Ta3Nb8 (C2/m)

The starting structure is a guess, made by putting other elements into another crystal's structure, and relaxing or resizing it with learned potentials.

How was it computed?
r2SCAN: meta-GGA DFT (our DFT code), gave the structure
HSE06: hybrid DFT (our DFT code), at the r2SCAN geometry
PBEsol: plane-wave DFT (our DFT code), relaxed for itself
PET-OMat-S: machine-learned potential, relaxed for itself

Computing times, on virtual CPUs of a shared AMD EPYC server
Method | k-points | One run
r2SCAN (our DFT code) | 7×7×5 | 2.4 min on 1 CPU
r2SCAN (VASP) | 7×7×5 | not given
PBEsol (our DFT code) | 7×7×5 | 87 s on 1 CPU
r2SCAN+SOC (our DFT code) | 7×7×5 | 2.3 min on 8 CPUs
HSE06 (our DFT code) | 7×7×5 | 2.1 min on 8 CPUs
HSE12 (our DFT code) | 7×7×5 | 1.8 min on 8 CPUs
PET-OMat-S | n/a | under 1 s on 1 CPU
One run is the wall time to compute the 11-atom cell from scratch, at fixed geometry with those k-points, plus any analysis of its bands, orbitals and charges, which differs between methods.

HSE06 tends to make a metal's bands too wide and its moments too large, so a GGA is often nearer to measurement. The density of states is a broadened average over interpolated bands, and can be 20% or more from the value at the Fermi level itself.

Where are the atoms?
The crystal is monoclinic (C2/m). Its primitive cell in fractional coordinates:
a, b, c = 7.182, 7.182, 7.216 Å; α, β, γ = 118.22°, 118.22°, 37.95°
Nb 0.0907 0.0907 0.4559
Nb 0.9093 0.9093 0.5441
Nb 0.1821 0.1821 0.9052
Nb 0.8179 0.8179 0.0948
Nb 0.364 0.364 0.8197
Nb 0.636 0.636 0.1803
Nb 0.4562 0.4562 0.273
Nb 0.5438 0.5438 0.727
Ta 0 0 0
Ta 0.2704 0.2704 0.3626
Ta 0.7296 0.7296 0.6374

What does the calculation predict?
Formation energy (eV/atom): r2SCAN gives 0.000, PBEsol gives −0.004, PET-OMat-S gives 0.000
Volume per atom (Å³): r2SCAN gives 18.02, PBEsol gives 17.55, PET-OMat-S gives 18.29
Bulk modulus (GPa): PBEsol gives 189, PET-OMat-S gives 172
Density of states within 0.4 eV of E_F (states/eV per atom): r2SCAN gives 1.36, HSE06 gives 1.17, PBEsol gives 1.38
Shear modulus (GPa): PBEsol gives 42, PET-OMat-S gives 14
Debye temperature from elasticity (K): PBEsol gives 253, PET-OMat-S gives 146

It has no band gap in r2SCAN, and the states at the Fermi level are mainly Nb d and Ta d. It has none in HSE06 or HSE12 either.

What is known of its stability?
At 0 K, PBEsol finds no imaginary vibration at the zone centre.